Relaxed surfaces of H2Zr6C3In4 (P-3m1)

Miller indices refer to the conventional cell with roughly a = 3.4 Å, c = 26.0 Å. A slab's termination, or an adsorbate's site, needn't be the most stable one. Unless it was free, the lattice is the bulk crystal's, which may come from another functional.

A (0001) slab (3 C, 2 H, 4 In and 6 Zr atoms), relaxed in r2SCAN with the first 9 atoms held:
15
Lattice="3.3662 0 0 -1.6831 2.9152 0 0 0 38.2" pbc="T T F"
Zr 0 1.943 12.454
In 1.683 0.972 14.949
In 1.683 0.972 17.758
Zr 0 1.943 20.248
C 0 0 21.459
Zr 1.683 0.972 22.758
H 0 1.943 23.604
H 1.683 0.972 24.854
Zr 0 1.943 25.7
In 0 1.943 7.485
Zr 1.683 0.972 9.975
C 0 0 11.236
C 0 0 26.983
Zr 1.683 0.972 28.222
In 0 1.943 30.701

A (10-11) slab (12 C, 8 H, 16 In and 24 Zr atoms), relaxed in r2SCAN:
60
Lattice="3.3662 0 0 1.6831 26.1722 0 0 0 29.0093" pbc="T T F"
In 1.683 6.228 7.618
In 1.683 9.081 7.924
Zr 3.366 3.719 8.407
C 1.683 2.429 9.083
Zr 3.366 11.391 9.198
H 1.683 25.121 9.47
Zr 3.366 1.091 9.984
C 1.683 12.528 10.126
In 3.366 5.989 10.498
Zr 3.366 24.26 10.574
H 1.683 0.11 10.733
In 3.366 8.759 10.791
Zr 1.683 3.465 11.203
C 1.683 22.85 11.216
Zr 3.366 13.628 11.27
C 3.366 2.126 12.013
Zr 1.683 11.095 11.99
Zr 3.366 21.557 12.047
In 1.683 16.091 12.39
H 3.366 24.831 12.48
In 1.683 18.901 12.646
Zr 1.683 0.746 12.81
C 3.366 12.25 13.067
Zr 1.683 23.881 13.365
In 1.683 5.673 13.464
H 1.683 25.947 13.646
In 1.683 8.456 13.705
Zr 3.366 3.098 14.091
Zr 1.683 13.38 14.128
C 3.366 22.461 14.121
C 1.683 1.763 14.889
Zr 3.366 10.844 14.881
Zr 1.683 21.126 14.918
In 3.366 15.768 15.304
H 1.683 24.449 15.363
In 3.366 18.551 15.545
Zr 3.366 0.343 15.645
C 1.683 11.974 15.942
Zr 3.366 23.478 16.199
In 3.366 5.323 16.363
H 3.366 25.565 16.529
In 3.366 8.133 16.62
Zr 1.683 2.667 16.963
Zr 3.366 13.129 17.019
C 1.683 22.098 16.997
Zr 1.683 10.596 17.739
C 3.366 1.374 17.793
Zr 3.366 20.759 17.806
In 1.683 15.465 18.218
H 3.366 24.114 18.277
Zr 3.366 26.136 18.435
In 1.683 18.235 18.511
C 3.366 11.696 18.884
Zr 1.683 23.133 19.025
H 1.683 25.275 19.539
Zr 1.683 12.832 19.811
C 3.366 21.795 19.926
Zr 1.683 20.505 20.603
In 3.366 15.143 21.085
In 3.366 17.996 21.391

A (10-13) slab (12 C, 8 H, 16 In and 24 Zr atoms), relaxed in r2SCAN with the first 24 atoms held:
60
Lattice="3.3662 0 0 1.6831 27.4403 0 0 0 25.9153" pbc="T T F"
H 1.683 23.751 10.916
C 3.366 27.278 11.077
In 1.683 6.629 11.31
C 3.366 10.468 11.576
Zr 3.366 22.64 11.568
Zr 1.683 25.737 11.584
In 1.683 14.308 11.842
C 1.683 21.099 12.075
H 3.366 24.626 12.236
Zr 3.366 19.641 12.61
In 1.683 16.971 12.737
Zr 1.683 11.324 12.889
Zr 3.366 8.684 13.026
In 3.366 3.037 13.178
Zr 1.683 0.367 13.305
H 3.366 22.822 13.68
C 1.683 26.349 13.84
In 3.366 5.699 14.073
C 1.683 9.539 14.339
Zr 1.683 21.71 14.331
Zr 3.366 24.808 14.347
In 3.366 13.379 14.605
C 3.366 20.17 14.838
H 1.683 23.697 14.999
In 3.366 4.728 7.657
Zr 3.366 10.393 7.705
Zr 1.683 2.138 7.895
H 3.366 24.656 7.994
C 3.366 0.731 8.276
In 3.366 7.447 8.539
C 1.683 11.329 8.731
Zr 1.683 23.598 8.917
Zr 3.366 26.678 8.888
C 3.366 22.09 9.267
H 1.683 25.559 9.437
In 3.366 15.303 9.466
Zr 1.683 20.662 9.83
In 3.366 18.071 9.869
Zr 3.366 12.231 10.078
Zr 1.683 9.545 10.275
In 1.683 3.97 10.382
Zr 3.366 1.32 10.566
Zr 1.683 18.688 15.349
In 3.366 16.037 15.533
Zr 3.366 10.463 15.64
Zr 1.683 7.777 15.838
In 1.683 1.937 16.047
Zr 1.683 26.785 16.085
In 1.683 4.704 16.449
H 1.683 21.888 16.478
C 3.366 25.358 16.648
Zr 3.366 20.769 17.027
Zr 1.683 23.85 16.998
C 3.366 8.678 17.184
In 1.683 12.56 17.376
C 1.683 19.277 17.64
H 3.366 22.792 17.922
Zr 3.366 17.869 18.02
Zr 1.683 9.614 18.21
In 1.683 15.279 18.258

A (01-11) slab (12 C, 8 H, 16 In and 24 Zr atoms), relaxed in r2SCAN with the first 30 atoms held:
60
Lattice="3.3662 0 0 -1.6831 26.1722 0 0 0 29.4063" pbc="T T F"
In 0 17.491 11.874
In 1.683 7.188 12.051
C 1.683 24.069 12.115
Zr 0 12.568 12.426
Zr 1.683 2.219 12.608
H 1.683 0.137 12.841
Zr 0 22.974 13.215
Zr 0 4.822 13.294
C 1.683 13.898 13.255
H 0 1.487 13.668
Zr 1.683 25.576 13.901
Zr 0 15.228 14.083
C 1.683 3.726 14.395
In 1.683 20.607 14.458
In 0 10.305 14.635
In 1.683 17.815 14.771
In 0 7.513 14.948
C 0 24.394 15.012
Zr 1.683 12.892 15.323
Zr 0 2.544 15.505
H 0 0.461 15.738
Zr 1.683 23.298 16.112
Zr 1.683 5.147 16.191
C 0 14.223 16.152
H 1.683 1.811 16.565
Zr 0 25.901 16.798
Zr 1.683 15.553 16.98
C 0 4.051 17.292
In 0 20.932 17.355
In 1.683 10.63 17.532
Zr 0 4.095 7.768
C 1.683 2.948 8.573
In 0 9.757 8.872
In 0 6.903 9.133
Zr 1.683 12.259 9.645
Zr 0 1.877 9.791
H 1.683 25.834 9.839
C 0 13.574 10.305
Zr 1.683 4.509 10.399
H 1.683 1.093 10.758
Zr 0 25.26 11.124
Zr 1.683 14.885 11.207
C 0 3.375 11.519
In 1.683 9.987 11.712
In 0 20.253 11.841
In 1.683 7.867 17.565
In 0 18.133 17.694
C 1.683 24.745 17.888
Zr 0 13.236 18.2
Zr 1.683 2.86 18.282
H 1.683 0.855 18.648
Zr 0 23.611 19.007
C 1.683 14.547 19.101
Zr 0 0.072 19.616
H 0 2.286 19.567
Zr 0 15.861 19.761
In 1.683 21.218 20.274
In 1.683 18.364 20.534
C 0 25.172 20.833
Zr 1.683 24.025 21.638

A (10-10) slab (12 C, 8 H, 16 In and 24 Zr atoms), relaxed in r2SCAN with the first 30 atoms held:
60
Lattice="3.3662 0 0 0 26.0093 0 0 0 29.5759" pbc="T T F"
Zr 1.683 1.471 12.359
In 1.683 6.471 12.359
In 1.683 9.28 12.359
Zr 1.683 14.234 12.359
Zr 1.683 22.028 12.359
H 1.683 25.385 12.359
H 0 0.625 13.33
Zr 0 3.981 13.33
Zr 0 11.775 13.33
In 0 16.729 13.33
In 0 19.538 13.33
Zr 0 24.539 13.33
C 1.683 2.769 14.302
C 1.683 13.005 14.302
C 1.683 23.24 14.302
Zr 0 1.471 15.274
In 0 6.471 15.274
In 0 9.28 15.274
Zr 0 14.234 15.274
Zr 0 22.028 15.274
H 0 25.385 15.274
H 1.683 0.625 16.246
Zr 1.683 3.981 16.246
Zr 1.683 11.775 16.246
In 1.683 16.729 16.246
In 1.683 19.538 16.246
Zr 1.683 24.539 16.246
C 0 2.769 17.217
C 0 13.005 17.217
C 0 23.24 17.217
Zr 0 3.879 7.76
C 1.683 2.649 8.431
H 0 25.249 9.327
In 0 6.506 9.434
Zr 0 1.444 9.521
In 0 9.369 9.52
H 1.683 0.56 10.393
Zr 1.683 3.99 10.423
Zr 1.683 11.782 10.54
Zr 1.683 24.536 10.538
C 0 13.027 11.327
C 0 2.737 11.404
C 0 23.216 11.361
In 1.683 6.759 17.787
Zr 1.683 1.47 18.069
Zr 1.683 14.296 18.148
Zr 1.683 22.027 18.19
H 1.683 25.445 18.21
In 1.683 9.463 18.443
In 0 16.782 19.078
Zr 0 24.552 19.085
Zr 0 11.91 19.204
In 0 19.589 19.198
H 0 0.755 19.281
C 1.683 23.338 20.148
C 1.683 13.151 20.198
Zr 0 14.393 20.972
Zr 0 22.136 20.983
In 1.683 16.866 21.959
In 1.683 19.741 22.049

A (10-10) slab (18 C, 12 H, 24 In and 36 Zr atoms), relaxed in r2SCAN with the first 30 atoms held:
90
Lattice="3.3662 0 0 0 26.0093 0 0 0 35.4062" pbc="T T F"
Zr 0 1.471 15.274
In 0 6.471 15.274
In 0 9.28 15.274
Zr 0 14.234 15.274
Zr 0 22.028 15.274
H 0 25.385 15.274
H 1.683 0.625 16.246
Zr 1.683 3.981 16.246
Zr 1.683 11.775 16.246
In 1.683 16.729 16.246
In 1.683 19.538 16.246
Zr 1.683 24.539 16.246
C 0 2.769 17.217
C 0 13.005 17.217
C 0 23.24 17.217
Zr 1.683 1.471 18.189
In 1.683 6.471 18.189
In 1.683 9.28 18.189
Zr 1.683 14.234 18.189
Zr 1.683 22.028 18.189
H 1.683 25.385 18.189
H 0 0.625 19.161
Zr 0 3.981 19.161
Zr 0 11.775 19.161
In 0 16.729 19.161
In 0 19.538 19.161
Zr 0 24.539 19.161
C 1.683 2.769 20.132
C 1.683 13.005 20.132
C 1.683 23.24 20.132
Zr 0 3.846 7.756
C 1.683 2.618 8.428
H 0 25.245 9.337
In 0 6.479 9.392
Zr 0 1.431 9.53
In 0 9.333 9.532
H 1.683 0.564 10.412
Zr 1.683 3.972 10.406
Zr 1.683 11.739 10.568
Zr 1.683 24.551 10.553
C 0 2.735 11.412
C 0 12.981 11.353
C 0 23.241 11.382
In 1.683 6.456 12.31
Zr 1.683 1.482 12.382
In 1.683 9.268 12.381
Zr 1.683 14.181 12.391
Zr 1.683 22.071 12.379
H 1.683 25.378 12.364
Zr 0 3.988 13.322
In 0 16.722 13.332
In 0 19.538 13.349
H 0 0.626 13.352
Zr 0 11.741 13.357
Zr 0 24.554 13.371
C 1.683 2.772 14.303
C 1.683 13.003 14.321
C 1.683 23.243 14.315
In 0 6.446 20.866
Zr 0 1.46 21.064
Zr 0 14.261 21.088
Zr 0 22.039 21.111
H 0 25.395 21.083
In 0 9.289 21.39
In 1.683 16.776 22.049
Zr 1.683 24.545 22.049
H 1.683 0.651 22.081
Zr 1.683 3.974 22.11
Zr 1.683 11.844 22.124
In 1.683 19.58 22.129
C 0 2.744 23.044
C 0 23.29 23.031
C 0 13.092 23.055
In 1.683 6.849 23.404
Zr 1.683 1.457 23.9
Zr 1.683 14.371 23.989
Zr 1.683 22.072 24.022
H 1.683 25.451 24.017
In 1.683 9.498 24.298
In 0 16.84 24.913
Zr 0 24.588 24.907
Zr 0 11.968 25.035
In 0 19.649 25.029
H 0 0.768 25.111
C 1.683 13.206 26.026
C 1.683 23.387 25.976
Zr 0 14.447 26.804
Zr 0 22.188 26.812
In 1.683 16.917 27.767
In 1.683 19.787 27.851

A (10-12) slab (12 C, 8 H, 16 In and 24 Zr atoms), relaxed in r2SCAN with the first 25 atoms held:
60
Lattice="3.3662 0 0 0 26.6548 0 0 0 28.0764" pbc="T T F"
H 1.683 24.557 11.637
Zr 0 13.039 12.043
Zr 1.683 26.602 12.095
Zr 0 23.519 12.4
Zr 1.683 10.427 12.453
H 0 25.564 12.859
C 1.683 22.039 13.064
In 1.683 4.826 13.189
In 1.683 15.261 13.537
Zr 0 2.184 13.593
C 0 11.414 13.67
Zr 0 20.645 13.748
In 1.683 7.568 13.804
In 1.683 18.002 14.151
C 1.683 0.789 14.276
H 0 23.92 14.482
Zr 1.683 12.402 14.887
Zr 0 25.964 14.94
Zr 1.683 22.882 15.245
Zr 0 9.79 15.298
H 1.683 24.926 15.703
C 0 21.402 15.909
In 0 4.189 16.034
Zr 1.683 1.547 16.437
In 0 14.623 16.381
In 1.683 6.009 7.553
Zr 0 3.405 8.041
In 1.683 8.824 8.209
C 1.683 2.035 8.558
H 0 25.159 8.635
Zr 0 0.604 9.313
Zr 0 11.021 9.712
Zr 1.683 24.2 9.663
H 1.683 26.205 9.976
C 0 22.739 10.168
In 0 5.459 10.362
Zr 1.683 2.839 10.773
C 1.683 11.998 10.79
Zr 1.683 21.376 10.875
In 0 8.212 10.993
In 0 16.02 11.089
In 0 18.811 11.166
C 0 1.411 11.44
C 1.683 10.78 16.495
Zr 1.683 19.987 16.572
In 0 6.925 16.663
In 0 17.37 17.018
C 0 0.169 17.156
H 1.683 23.322 17.365
Zr 0 11.811 17.727
Zr 1.683 25.35 17.664
Zr 0 22.244 18.019
Zr 1.683 9.197 18.116
H 0 24.375 18.687
C 1.683 20.82 18.786
In 1.683 14.071 19.234
Zr 0 19.454 19.304
C 0 10.121 19.425
In 1.683 16.884 19.798
Zr 1.683 11.18 20.34

A (10-14) slab (12 C, 8 H, 16 In and 24 Zr atoms), relaxed in r2SCAN with the first 22 atoms held:
60
Lattice="3.3662 0 0 0 28.5036 0 0 0 26.3989" pbc="T T F"
Zr 0 23.485 11.017
C 0 18.821 11.056
In 0 14.648 11.315
Zr 1.683 17.318 11.447
In 1.683 3.3 11.552
H 1.683 22.316 11.558
C 0 7.096 12.189
In 1.683 10.892 12.826
H 1.683 20.381 12.82
Zr 1.683 25.378 12.931
In 0 28.048 13.063
C 0 23.875 13.322
Zr 0 19.211 13.361
Zr 0 5.179 13.459
Zr 1.683 7.821 13.579
C 1.683 17.628 13.716
Zr 1.683 22.293 13.677
In 1.683 13.456 13.975
Zr 0 16.125 14.107
In 0 2.108 14.212
H 0 21.123 14.218
C 1.683 5.904 14.849
H 1.683 22.709 7.348
In 0 1.743 7.739
Zr 1.683 27.641 7.72
C 0 26.201 7.959
Zr 0 21.562 8.165
Zr 0 7.389 8.33
C 1.683 20.02 8.393
Zr 1.683 24.656 8.427
In 1.683 15.851 8.759
Zr 0 18.525 8.8
In 0 4.374 8.868
H 0 23.478 8.858
C 1.683 8.209 9.441
H 0 21.565 10.147
Zr 0 26.576 10.295
In 1.683 0.732 10.375
In 0 12.009 10.417
Zr 1.683 20.399 10.74
C 1.683 25.046 10.671
Zr 1.683 6.292 10.807
Zr 0 8.98 10.876
In 0 9.743 15.52
H 0 19.185 15.515
Zr 0 24.097 15.597
In 1.683 26.677 15.818
Zr 1.683 18.02 15.969
C 1.683 22.619 16.017
Zr 1.683 4.015 16.173
Zr 0 6.705 16.216
Zr 0 21.086 16.226
C 0 16.479 16.436
In 1.683 0.892 16.482
In 0 12.4 16.587
Zr 1.683 15.025 16.634
H 1.683 19.948 17.049
C 0 4.79 17.595
In 1.683 8.586 18.111
Zr 1.683 5.616 18.715

A (01-12) slab (12 C, 8 H, 16 In and 24 Zr atoms), relaxed in r2SCAN with the first 31 atoms held:
60
Lattice="3.3662 0 0 0 26.6548 0 0 0 30.0163" pbc="T T F"
C 1.683 14.603 12.164
In 1.683 21.403 12.631
Zr 1.683 2.923 12.79
Zr 0 16.015 12.843
C 0 25.228 12.769
H 1.683 0.878 13.248
Zr 0 5.585 13.189
In 1.683 18.662 13.245
H 0 2.31 13.923
In 0 11.181 13.926
Zr 1.683 24.258 13.983
Zr 1.683 13.828 14.329
Zr 0 0.265 14.382
C 1.683 4.615 14.402
In 0 8.44 14.541
C 0 15.24 15.008
In 0 22.041 15.475
Zr 0 3.561 15.635
C 1.683 25.865 15.614
Zr 1.683 16.653 15.687
Zr 1.683 6.223 16.034
H 0 1.516 16.093
In 0 19.3 16.09
H 1.683 2.948 16.768
In 1.683 11.819 16.771
Zr 0 24.896 16.827
Zr 1.683 0.903 17.226
C 0 5.253 17.247
Zr 0 14.466 17.173
In 1.683 9.077 17.385
C 1.683 15.878 17.853
Zr 0 4.209 7.749
C 1.683 3.181 8.701
In 0 7.091 8.809
Zr 0 2.261 10.038
H 0 0.064 10.313
Zr 1.683 4.932 10.352
H 1.683 1.59 11.083
In 1.683 10.624 11.156
C 0 3.938 11.58
In 1.683 7.801 11.605
Zr 0 13.205 11.646
Zr 1.683 26.293 11.658
In 1.683 22.676 18.299
Zr 1.683 4.177 18.36
C 0 26.523 18.432
Zr 0 17.307 18.511
H 1.683 2.223 18.947
In 1.683 19.936 18.958
In 0 12.419 19.513
H 0 3.741 19.698
Zr 1.683 25.514 19.669
Zr 0 1.544 19.99
Zr 1.683 15.075 19.973
C 0 16.499 20.712
Zr 1.683 17.875 21.242
In 0 23.263 21.186
C 1.683 0.609 21.316
In 0 20.449 21.75
Zr 0 26.206 22.237

A (10-15) slab (15 C, 10 H, 20 In and 30 Zr atoms), relaxed in r2SCAN with the first 36 atoms held:
75
Lattice="3.3662 0 0 1.6831 29.8151 0 0 0 29.8934" pbc="T T F"
In 1.683 9.368 11.745
Zr 3.366 3.621 11.867
Zr 1.683 6.242 12.221
In 3.366 0.495 12.342
H 1.683 18.819 12.586
Zr 3.366 17.606 13.02
In 1.683 11.819 13.119
Zr 1.683 23.787 13.142
C 1.683 15.998 13.233
C 1.683 4.219 13.315
C 3.366 22.255 13.398
Zr 3.366 14.466 13.488
In 3.366 26.434 13.512
Zr 1.683 20.647 13.611
H 3.366 19.434 14.045
In 3.366 7.943 14.288
Zr 1.683 2.196 14.41
Zr 3.366 4.816 14.764
In 3.366 28.885 14.885
H 3.366 17.394 15.129
Zr 1.683 16.181 15.563
In 3.366 10.394 15.662
Zr 3.366 22.362 15.685
C 3.366 14.573 15.776
C 3.366 2.794 15.858
C 1.683 20.83 15.941
Zr 1.683 13.041 16.031
In 1.683 25.009 16.055
Zr 3.366 19.222 16.154
H 1.683 18.009 16.588
In 1.683 6.518 16.831
Zr 3.366 0.771 16.953
Zr 1.683 3.391 17.307
In 1.683 27.46 17.429
H 1.683 15.969 17.672
Zr 3.366 14.756 18.106
H 1.683 21.612 7.35
In 1.683 14.646 8.097
Zr 3.366 20.397 8.06
C 1.683 18.838 8.151
Zr 1.683 26.514 8.175
C 3.366 25.051 8.266
Zr 3.366 17.306 8.431
In 3.366 29.124 8.471
Zr 1.683 23.466 8.585
H 3.366 22.249 8.918
Zr 1.683 4.941 9.517
In 1.683 1.883 9.745
H 3.366 20.241 10.034
In 3.366 13.363 10.503
Zr 1.683 19.031 10.518
Zr 3.366 25.203 10.619
C 3.366 5.642 10.7
C 3.366 17.445 10.705
C 1.683 23.65 10.856
Zr 1.683 15.916 10.97
In 1.683 27.833 10.98
Zr 3.366 22.071 11.089
H 1.683 20.855 11.517
In 1.683 9.085 18.119
Zr 1.683 20.85 18.229
C 1.683 1.331 18.375
C 1.683 13.181 18.396
Zr 3.366 11.708 18.453
C 3.366 19.336 18.513
Zr 1.683 17.791 18.582
In 3.366 23.4 18.694
H 3.366 16.587 19.312
In 3.366 5.104 19.352
In 3.366 26.055 19.616
Zr 3.366 29.176 19.586
Zr 3.366 2.025 19.82
C 3.366 0.036 21.043
In 1.683 3.897 21.762
Zr 1.683 0.858 22.192

A (10-14) slab (12 C, 8 H, 16 In and 24 Zr atoms), relaxed in r2SCAN with the first 26 atoms held:
60
Lattice="3.3662 0 0 0 28.5036 0 0 0 25.0092" pbc="T T F"
In 1.683 0.737 10.403
Zr 1.683 20.404 10.701
C 1.683 25.068 10.662
Zr 1.683 6.372 10.799
Zr 0 9.013 10.919
Zr 0 23.485 11.017
C 0 18.821 11.056
In 0 14.648 11.315
Zr 1.683 17.318 11.447
In 1.683 3.3 11.552
H 1.683 22.316 11.558
C 0 7.096 12.189
In 1.683 10.892 12.826
H 1.683 20.381 12.82
Zr 1.683 25.378 12.931
In 0 28.048 13.063
C 0 23.875 13.322
Zr 0 19.211 13.361
Zr 0 5.179 13.459
Zr 1.683 7.821 13.579
C 1.683 17.628 13.716
Zr 1.683 22.293 13.677
In 1.683 13.456 13.975
Zr 0 16.125 14.107
In 0 2.108 14.212
H 0 21.123 14.218
H 1.683 22.756 7.335
Zr 1.683 27.69 7.742
In 0 1.819 7.77
In 1.683 13.219 7.925
C 0 26.244 7.966
Zr 0 21.605 8.146
Zr 0 7.544 8.215
Zr 1.683 10.129 8.295
C 1.683 20.067 8.358
Zr 1.683 24.694 8.423
In 1.683 15.974 8.574
Zr 0 18.588 8.78
In 0 4.476 8.867
H 0 23.515 8.854
C 1.683 8.293 9.547
H 0 21.582 10.132
In 0 11.972 10.282
Zr 0 26.591 10.302
C 1.683 5.892 14.891
In 0 9.77 15.471
H 0 19.182 15.518
Zr 0 24.088 15.595
In 1.683 26.663 15.818
Zr 1.683 18.02 15.963
C 1.683 22.614 16.021
Zr 0 6.663 16.198
Zr 0 21.082 16.225
Zr 1.683 4.006 16.304
C 0 16.468 16.431
In 1.683 0.859 16.455
In 0 12.402 16.598
Zr 1.683 15.027 16.669
H 1.683 19.942 17.044
C 0 4.879 17.212

A (10-16) slab (15 C, 10 H, 20 In and 30 Zr atoms), relaxed in r2SCAN with the first 45 atoms held:
75
Lattice="3.3662 0 0 0 31.3436 0 0 0 30.5861" pbc="T T F"
C 0 4.284 11.917
In 0 11.875 12.338
H 0 18.895 12.375
Zr 1.683 17.651 12.709
Zr 0 2.18 12.844
C 0 16.031 12.791
Zr 1.683 14.484 12.921
In 0 30.368 13.065
In 1.683 7.917 13.189
Zr 0 23.802 13.333
Zr 1.683 4.762 13.41
Zr 0 20.634 13.545
C 1.683 22.254 13.463
H 1.683 19.39 13.879
In 1.683 26.41 13.916
C 1.683 2.658 14.336
In 1.683 10.248 14.757
H 1.683 17.269 14.794
Zr 0 16.024 15.128
C 1.683 14.404 15.21
Zr 1.683 0.553 15.263
Zr 0 12.857 15.34
In 1.683 28.742 15.484
In 0 6.29 15.608
Zr 0 3.136 15.829
Zr 1.683 22.175 15.752
C 0 20.627 15.882
Zr 1.683 19.008 15.964
H 0 17.763 16.298
In 0 24.784 16.335
C 0 1.031 16.756
In 0 8.621 17.176
H 0 15.642 17.213
Zr 1.683 14.398 17.547
C 0 12.778 17.629
Zr 0 30.27 17.682
Zr 1.683 11.23 17.759
In 0 27.115 17.903
In 1.683 4.663 18.027
Zr 1.683 1.509 18.248
Zr 0 20.548 18.171
C 1.683 19.001 18.301
Zr 0 17.381 18.383
H 1.683 16.136 18.717
In 1.683 23.157 18.754
H 0 22.092 7.388
In 0 15.071 7.582
C 0 19.261 7.956
Zr 1.683 20.824 7.994
Zr 1.683 17.715 8.114
C 1.683 25.453 8.575
Zr 0 26.918 8.603
Zr 0 23.845 8.765
H 1.683 22.605 8.997
In 1.683 29.499 9.115
In 1.683 13.57 9.888
H 1.683 20.511 9.949
Zr 0 19.261 10.331
C 1.683 17.662 10.392
Zr 0 16.112 10.532
In 1.683 0.63 10.58
Zr 1.683 3.694 10.641
Zr 1.683 25.414 10.933
C 0 23.847 11.043
Zr 1.683 22.253 11.148
H 0 21.004 11.474
In 0 28.008 11.504
C 1.683 30.738 19.143
In 1.683 25.625 20.098
Zr 1.683 28.709 20.213
In 0 3.154 20.364
Zr 0 0.023 20.633
C 0 29.289 21.721
In 1.683 1.724 22.737
Zr 1.683 30.018 22.919

A (10-15) slab (15 C, 10 H, 20 In and 30 Zr atoms), relaxed in r2SCAN with the first 29 atoms held:
75
Lattice="3.3662 0 0 1.6831 29.8151 0 0 0 27.4716" pbc="T T F"
In 1.683 14.669 11.416
Zr 1.683 26.637 11.44
C 1.683 18.848 11.531
C 1.683 7.069 11.613
C 3.366 25.105 11.696
Zr 3.366 17.316 11.786
In 3.366 29.284 11.81
Zr 1.683 23.497 11.908
H 3.366 22.284 12.342
In 3.366 10.793 12.586
Zr 1.683 5.047 12.707
Zr 3.366 7.667 13.062
In 1.683 1.92 13.183
H 3.366 20.244 13.427
Zr 1.683 19.031 13.861
In 3.366 13.244 13.96
Zr 3.366 25.212 13.983
C 3.366 17.423 14.074
C 3.366 5.644 14.156
C 1.683 23.68 14.239
Zr 1.683 15.891 14.329
In 1.683 27.859 14.353
Zr 3.366 22.072 14.451
H 1.683 20.859 14.885
In 1.683 9.368 15.129
Zr 3.366 3.621 15.25
Zr 1.683 6.242 15.605
In 3.366 0.495 15.726
H 1.683 18.819 15.97
Zr 1.683 7.952 7.677
In 3.366 13.553 7.729
In 1.683 4.888 8.04
Zr 3.366 10.495 8.023
H 3.366 23.078 8.181
In 3.366 16.199 8.805
Zr 1.683 21.871 8.897
C 3.366 20.321 8.981
Zr 3.366 27.96 9.002
C 3.366 8.517 9.092
C 1.683 26.499 9.092
In 3.366 0.757 9.301
Zr 1.683 18.807 9.255
Zr 3.366 24.916 9.418
H 1.683 23.709 9.76
Zr 3.366 6.474 10.147
In 1.683 12.159 10.105
In 3.366 3.356 10.507
Zr 1.683 9.103 10.524
H 1.683 21.673 10.874
Zr 3.366 20.455 11.357
Zr 3.366 17.593 16.384
In 1.683 11.843 16.486
Zr 1.683 23.73 16.524
C 1.683 16.013 16.613
C 1.683 4.196 16.74
C 3.366 22.206 16.781
Zr 3.366 14.461 16.85
Zr 1.683 20.62 16.955
In 3.366 26.257 17.039
H 3.366 19.41 17.442
In 3.366 8 17.666
Zr 1.683 2.195 18.007
In 3.366 28.898 17.955
Zr 3.366 4.853 18.109
H 3.366 17.388 18.546
Zr 1.683 16.185 18.885
C 3.366 2.996 18.973
In 3.366 10.532 18.99
Zr 3.366 22.3 19.066
C 3.366 14.603 19.203
Zr 1.683 13.144 19.305
C 1.683 20.773 19.324
Zr 3.366 19.22 19.415
In 1.683 24.891 19.417
H 1.683 18.016 20.128

A (10-16) slab (15 C, 10 H, 20 In and 30 Zr atoms), relaxed in r2SCAN with the first 25 atoms held:
75
Lattice="3.3662 0 0 0 31.3436 0 0 0 26.6746" pbc="T T F"
H 0 21.017 11.46
In 0 28.037 11.497
C 0 4.284 11.917
In 0 11.875 12.338
H 0 18.895 12.375
Zr 1.683 17.651 12.709
Zr 0 2.18 12.844
C 0 16.031 12.791
Zr 1.683 14.484 12.921
In 0 30.368 13.065
In 1.683 7.917 13.189
Zr 0 23.802 13.333
Zr 1.683 4.762 13.41
Zr 0 20.634 13.545
C 1.683 22.254 13.463
H 1.683 19.39 13.879
In 1.683 26.41 13.916
C 1.683 2.658 14.336
In 1.683 10.248 14.757
H 1.683 17.269 14.794
Zr 0 16.024 15.128
C 1.683 14.404 15.21
Zr 1.683 0.553 15.263
Zr 0 12.857 15.34
In 1.683 28.742 15.484
H 0 22.152 7.388
In 0 15.223 7.532
C 0 19.332 7.96
Zr 1.683 20.889 7.999
Zr 0 5.49 8.077
Zr 1.683 17.788 8.092
In 0 2.402 8.181
In 1.683 11.061 8.524
Zr 1.683 7.998 8.626
C 1.683 25.487 8.588
Zr 0 26.948 8.608
Zr 0 23.884 8.778
H 1.683 22.65 9.01
In 1.683 29.528 9.11
C 1.683 5.938 9.528
In 1.683 13.624 9.788
H 1.683 20.541 9.949
Zr 0 19.292 10.333
Zr 1.683 3.815 10.407
C 1.683 17.693 10.378
In 1.683 0.677 10.519
Zr 0 16.148 10.506
In 0 9.493 10.816
Zr 1.683 25.441 10.949
Zr 0 6.404 11.006
Zr 1.683 22.271 11.147
C 0 23.868 11.053
In 0 6.313 15.664
Zr 1.683 22.121 15.746
Zr 0 3.165 15.835
Zr 1.683 18.987 15.925
C 0 20.58 15.878
H 0 17.744 16.318
In 0 24.598 16.468
C 0 1.027 16.796
In 0 8.777 17.137
H 0 15.635 17.255
Zr 1.683 14.407 17.497
In 0 27.159 17.588
Zr 1.683 11.339 17.674
C 0 12.801 17.69
Zr 0 30.264 17.883
In 1.683 4.718 17.952
Zr 1.683 1.569 18.22
Zr 0 20.49 18.165
Zr 0 17.392 18.268
C 1.683 18.948 18.3
In 1.683 23.045 18.723
H 1.683 16.134 18.883
C 1.683 30.983 18.907

A (01-13) slab (12 C, 8 H, 16 In and 24 Zr atoms), relaxed in r2SCAN with the first 32 atoms held:
60
Lattice="3.3662 0 0 -1.6831 27.4403 0 0 0 30.4323" pbc="T T F"
Zr 1.683 0.154 12.001
Zr 1.683 3.562 12.905
Zr 0 6.251 13.026
In 0 11.893 13.179
Zr 1.683 14.568 13.305
C 1.683 26.673 13.336
H 1.683 1.576 13.573
In 0 22.855 13.594
C 0 16.043 13.835
H 0 3.07 14.096
In 0 9.231 14.075
C 1.683 5.412 14.333
Zr 1.683 17.518 14.364
In 0 20.192 14.49
Zr 0 25.835 14.643
Zr 0 1.084 14.764
Zr 0 4.491 15.668
Zr 1.683 7.18 15.789
In 1.683 12.823 15.943
C 1.683 0.162 16.099
Zr 0 15.497 16.069
H 0 2.505 16.336
In 1.683 23.784 16.357
C 1.683 16.972 16.598
In 1.683 10.16 16.838
H 1.683 3.999 16.859
C 0 6.341 17.097
Zr 0 18.447 17.127
In 1.683 21.121 17.253
Zr 1.683 26.764 17.406
Zr 1.683 2.013 17.527
Zr 1.683 5.42 18.432
Zr 0 4.47 7.8
In 0 7.474 8.693
C 1.683 3.473 8.802
Zr 0 2.657 10.199
Zr 1.683 5.327 10.296
H 0 0.442 10.651
H 1.683 2.06 11.311
In 1.683 8.271 11.321
C 0 4.443 11.61
C 0 1.106 18.836
In 0 13.825 18.759
Zr 1.683 16.45 18.799
H 1.683 3.512 19.119
In 0 24.699 19.093
C 0 17.911 19.345
H 0 5.122 19.777
Zr 1.683 19.389 19.869
In 0 22.044 20.045
Zr 1.683 0.226 20.167
Zr 0 2.925 20.226
In 1.683 14.619 21.353
Zr 0 17.303 21.532
C 1.683 2.126 21.635
In 1.683 25.573 21.905
C 1.683 18.794 22.14
Zr 0 20.211 22.534
Zr 0 1.165 22.656
In 1.683 22.831 22.762
